Relaxed point defects in YZr4N6 (Cmcm)

Each is one defect in a periodic cell, named by the atoms that it adds and removes. Nearby atoms may have rearranged, and its site needn't be the most stable one. Unless it was free, the lattice is the bulk crystal's, which may come from another functional.

Sb in place of one Y atom (N60SbY9Zr40), relaxed in r2SCAN:
110
Lattice="-8.007 -5.357 0 0 -10.714 0 0 -21.428 16.3619" pbc="T T T"
N -6.407 -10.724 0.018
N -1.6 -5.367 0.018
Zr -6.393 -14.681 0.778
Zr -4.796 -9.321 0.774
Zr -1.614 -9.324 0.778
Zr -3.211 -3.964 0.774
Zr 0 -3.928 0.793
N -4.814 -13.165 1.324
N -1.591 -13.162 1.347
N -6.416 -7.805 1.347
N -3.193 -7.808 1.324
N 0 -7.796 1.323
Zr -6.401 -11.82 2.197
Zr -1.606 -6.463 2.197
Zr -3.219 -11.89 2.254
Zr 0 -11.791 2.296
Zr -4.788 -6.533 2.254
N -6.325 -15.742 2.548
N -1.682 -10.385 2.548
N -3.195 -15.706 2.606
N -4.812 -10.349 2.606
N 0 -4.982 2.606
Y -6.403 -19.829 4.09
N -4.767 -18.179 4.09
Y -4.831 -14.524 4.09
Y -1.604 -14.472 4.09
N -6.432 -12.76 4.09
N -3.24 -12.822 4.09
N 0 -12.779 4.09
Y -3.176 -9.167 4.09
Sb 0 -8.778 4.09
N -1.575 -7.403 4.09
N -4.812 -21.063 5.575
N -6.325 -15.742 5.633
N -3.195 -15.706 5.575
N 0 -15.696 5.575
N -1.682 -10.385 5.633
Zr -4.788 -17.247 5.927
Zr -3.219 -11.89 5.927
Zr 0 -11.791 5.885
Zr -6.401 -22.533 5.984
Zr -1.606 -17.176 5.984
N -6.416 -18.519 6.834
N -1.591 -13.162 6.834
N -3.193 -18.522 6.857
N 0 -18.51 6.858
N -4.814 -13.165 6.857
Zr -4.796 -20.035 7.407
Zr -1.614 -20.038 7.403
Zr -6.393 -14.681 7.403
Zr -3.211 -14.678 7.407
Zr 0 -14.642 7.388
N -6.407 -21.438 8.163
N -3.209 -21.426 8.214
N 0 -21.43 8.189
N -4.798 -16.069 8.214
N -1.6 -16.081 8.163
Zr -4.798 -22.832 8.987
Zr -1.603 -22.827 8.971
Zr -6.404 -17.47 8.971
Zr -3.209 -17.475 8.987
Zr 0 -17.479 8.985
N -6.407 -24.335 9.541
N -3.2 -24.342 9.523
N -4.807 -18.985 9.523
N -1.6 -18.978 9.541
N 0 -13.628 9.517
Zr -4.807 -25.648 10.445
Zr -6.405 -20.287 10.447
Zr -3.2 -20.291 10.445
Zr 0 -20.291 10.446
Zr -1.602 -14.93 10.447
N -6.406 -27.166 10.796
N -4.812 -21.802 10.801
N -1.601 -21.809 10.796
N -3.195 -16.445 10.801
N 0 -16.439 10.793
N -6.407 -30.069 12.271
Y -4.805 -28.383 12.271
N -4.8 -24.713 12.271
N -1.6 -24.712 12.271
Y -6.404 -23.034 12.271
Y -3.202 -23.026 12.271
Y 0 -23.022 12.271
N -3.207 -19.356 12.271
N 0 -19.358 12.271
Y -1.603 -17.677 12.271
N -6.406 -27.166 13.747
N -3.195 -27.159 13.742
N 0 -27.153 13.75
N -4.812 -21.802 13.742
N -1.601 -21.809 13.747
Zr -6.405 -31.001 14.096
Zr -3.2 -31.005 14.098
Zr -4.807 -25.648 14.098
Zr -1.602 -25.644 14.096
Zr 0 -20.291 14.097
N -4.807 -29.699 15.02
N -1.6 -29.692 15.002
N -6.407 -24.335 15.002
N -3.2 -24.342 15.02
N 0 -24.342 15.026
Zr -4.798 -33.546 15.556
Zr -6.404 -28.184 15.572
Zr -3.209 -28.189 15.556
Zr 0 -28.193 15.558
Zr -1.603 -22.827 15.572
N -3.209 -32.14 16.329
N -4.798 -26.783 16.329
N 0 -21.43 16.354

Sb in place of one Zr atom (N60SbY10Zr39), relaxed in r2SCAN:
110
Lattice="-8.007 -5.357 0 0 -10.714 0 0 -21.428 16.3619" pbc="T T T"
N -6.405 -10.708 0.001
N -3.203 -10.713 0.008
N 0 -10.71 0.007
N -4.804 -5.356 0.008
N -1.602 -5.351 0.001
Zr -6.404 -14.667 0.801
Zr -4.802 -9.314 0.797
Zr -1.603 -9.31 0.801
Zr -3.205 -3.957 0.797
Zr 0 -3.956 0.796
N -4.803 -13.161 1.347
N -1.601 -13.163 1.339
N -6.406 -7.806 1.339
N -3.204 -7.804 1.347
N 0 -7.803 1.348
Zr -6.406 -11.854 2.266
Zr -3.202 -11.851 2.261
Zr 0 -11.854 2.265
Zr -4.805 -6.494 2.261
Zr -1.601 -6.497 2.266
N -6.405 -15.699 2.616
N -3.202 -15.696 2.612
N -4.805 -10.339 2.612
N -1.602 -10.342 2.616
N 0 -4.982 2.61
Y -6.407 -19.824 4.091
N -4.808 -18.145 4.081
Y -4.806 -14.465 4.098
Y -1.6 -14.467 4.091
N -6.409 -12.786 4.088
N -3.199 -12.788 4.081
N 0 -12.795 4.079
Y -3.201 -9.108 4.098
Y 0 -9.118 4.093
N -1.598 -7.429 4.088
N -4.806 -21.063 5.563
N -6.402 -15.695 5.557
N -3.201 -15.706 5.563
N 0 -15.706 5.565
N -1.605 -10.338 5.557
Zr -6.399 -22.572 5.918
Zr -4.81 -17.208 5.907
Zr -1.608 -17.215 5.918
Zr -3.197 -11.851 5.907
Zr 0 -11.843 5.921
N -6.4 -18.534 6.816
N -3.21 -18.526 6.799
N 0 -18.516 6.845
N -4.797 -13.169 6.799
N -1.607 -13.177 6.816
Zr -4.806 -20.016 7.373
Zr -1.603 -20.031 7.408
Zr -6.404 -14.674 7.408
Zr -3.201 -14.659 7.373
Zr 0 -14.68 7.377
N 0 -10.792 8.073
N -6.408 -21.44 8.181
N -3.191 -21.426 8.166
N -4.816 -16.069 8.166
N -1.599 -16.083 8.181
Zr -1.587 -22.833 8.95
Zr -6.42 -17.476 8.95
Zr -4.777 -22.804 8.96
Zr 0 -17.491 8.958
Zr -3.23 -17.447 8.96
N -6.301 -24.277 9.444
N -1.706 -18.92 9.444
N -3.202 -24.338 9.508
N -4.805 -18.981 9.508
N 0 -13.626 9.514
Zr -4.789 -25.637 10.427
Zr -6.409 -20.29 10.433
Zr -3.218 -20.28 10.427
Zr -1.598 -14.933 10.433
Sb 0 -20.35 10.607
N -6.336 -27.213 10.817
N -1.671 -21.856 10.817
N -4.803 -21.78 10.787
N 0 -16.46 10.791
N -3.204 -16.423 10.787
N -6.402 -30.082 12.273
Y -4.799 -28.39 12.29
N -4.822 -24.711 12.266
N -1.605 -24.725 12.273
Y 0 -23.069 12.317
Y -6.402 -23.001 12.283
Y -3.208 -23.033 12.29
N -3.185 -19.354 12.266
Y -1.605 -17.644 12.283
N 0 -19.301 12.379
N -6.409 -27.159 13.761
N -3.205 -27.155 13.755
N 0 -27.15 13.76
N -4.802 -21.798 13.755
N -1.598 -21.802 13.761
Zr -6.403 -31 14.111
Zr -3.198 -30.994 14.099
Zr -4.809 -25.637 14.099
Zr -1.604 -25.643 14.111
Zr 0 -20.296 14.159
N -4.8 -29.687 15.015
N -1.61 -29.691 15.045
N -6.397 -24.334 15.045
N -3.207 -24.33 15.015
N 0 -24.326 15.009
Zr -4.805 -33.541 15.577
Zr -6.401 -28.185 15.581
Zr -3.202 -28.184 15.577
Zr 0 -28.182 15.579
Zr -1.606 -22.828 15.581

Sb in place of one N atom (N59SbY10Zr40), relaxed in r2SCAN:
110
Lattice="-8.007 -5.357 0 0 -10.714 0 0 -21.428 16.3619" pbc="T T T"
N -8.005 -16.08 0.018
N -3.196 -10.717 0.021
N -4.807 -5.36 0.021
N -6.393 -10.736 0.067
N -1.61 -5.379 0.067
Zr -6.396 -14.681 0.819
Zr -8.005 -9.321 0.812
Zr -4.82 -9.32 0.817
Zr -1.607 -9.324 0.819
Zr -3.182 -3.963 0.817
N -8.005 -13.182 1.371
N -4.801 -13.17 1.357
N -1.596 -13.173 1.368
N -6.407 -7.816 1.368
N -3.202 -7.813 1.357
Zr -8.005 -17.216 2.259
Zr -3.199 -11.852 2.274
Zr -6.403 -11.844 2.259
Zr -4.804 -6.495 2.274
Zr -1.6 -6.487 2.259
N -6.402 -15.704 2.61
N -3.207 -15.704 2.632
N -8.005 -10.343 2.623
N -4.796 -10.347 2.632
N -1.601 -10.347 2.61
Y -6.407 -19.807 4.065
N -8.005 -18.143 4.075
N -4.804 -18.146 4.078
Y -8.005 -14.462 4.084
Y -4.798 -14.466 4.087
Y -1.595 -14.45 4.065
N -6.399 -12.798 4.061
N -3.198 -12.789 4.078
Y -3.204 -9.108 4.087
N -1.603 -7.441 4.061
N -8.005 -21.029 5.526
N -4.799 -21.044 5.532
N -6.403 -15.716 5.51
N -3.203 -15.687 5.532
N -1.599 -10.359 5.51
Zr -6.366 -22.535 5.843
Zr -1.636 -17.178 5.843
Zr -8.004 -17.191 5.893
Zr -4.81 -17.205 5.901
Zr -3.192 -11.847 5.901
N -8.004 -23.912 6.703
N -6.397 -18.506 6.813
N -3.201 -18.523 6.752
N -4.801 -13.166 6.752
N -1.605 -13.149 6.813
Zr -4.805 -20.007 7.349
Zr -1.625 -20.026 7.335
Zr -6.377 -14.669 7.335
Zr -3.197 -14.65 7.349
Zr -8.005 -20.009 7.352
N -6.404 -21.427 8.065
N -3.209 -21.415 8.118
N -8.004 -16.066 8.106
N -4.793 -16.058 8.118
N -1.598 -16.07 8.065
Zr -8.004 -22.875 8.587
Zr -1.58 -22.774 8.925
Zr -6.422 -17.417 8.925
Zr -4.821 -22.777 8.962
Zr -3.181 -17.42 8.962
N -6.389 -24.371 9.36
N -1.613 -19.014 9.36
N -3.253 -24.264 9.477
N -8.005 -18.916 9.516
N -4.749 -18.907 9.477
Zr -4.846 -25.61 10.404
Zr -8.005 -25.534 10.414
Zr -3.156 -20.253 10.404
Zr -1.74 -25.463 10.457
Zr -6.262 -20.106 10.457
N -4.705 -21.728 10.734
N -3.297 -16.371 10.735
N -6.422 -27.101 10.754
N -1.58 -21.744 10.754
Sb -8.004 -22 11.079
Y -8.005 -28.291 12.23
Y -4.797 -28.3 12.242
Y -3.206 -22.943 12.242
N -6.388 -29.963 12.291
N -4.718 -24.795 12.31
N -1.614 -24.606 12.291
N -3.285 -19.438 12.31
N -8.005 -24.897 12.371
Y -6.297 -23.287 12.755
Y -1.706 -17.929 12.754
N -6.38 -27.182 13.783
N -3.205 -27.195 13.814
N -4.797 -21.838 13.814
N -1.623 -21.825 13.783
N -8.005 -32.498 13.913
Zr -6.419 -30.982 14.093
Zr -1.584 -25.625 14.093
Zr -3.256 -31.059 14.176
Zr -8.005 -25.735 14.21
Zr -4.747 -25.702 14.176
N -8.005 -29.707 15.045
N -1.614 -29.686 15.008
N -6.389 -24.329 15.008
N -4.815 -29.724 15.082
N -3.187 -24.367 15.082
Zr -6.405 -28.222 15.592
Zr -1.598 -22.865 15.592
Zr -4.773 -33.56 15.664
Zr -8.005 -33.546 15.671
Zr -3.229 -28.203 15.664
